Relaxed crystal structures

Mo3Zn2N (P4132), relaxed in revTPSS:
{"group": "P4_132", "cell": {"a": 6.747}, "sites": [["Mo", "12d", 0.125, 0.2057, 0.4557], ["Zn", "8c", 0.0689, 0.0689, 0.0689], ["N", "4a", 0.375, 0.375, 0.375]]}
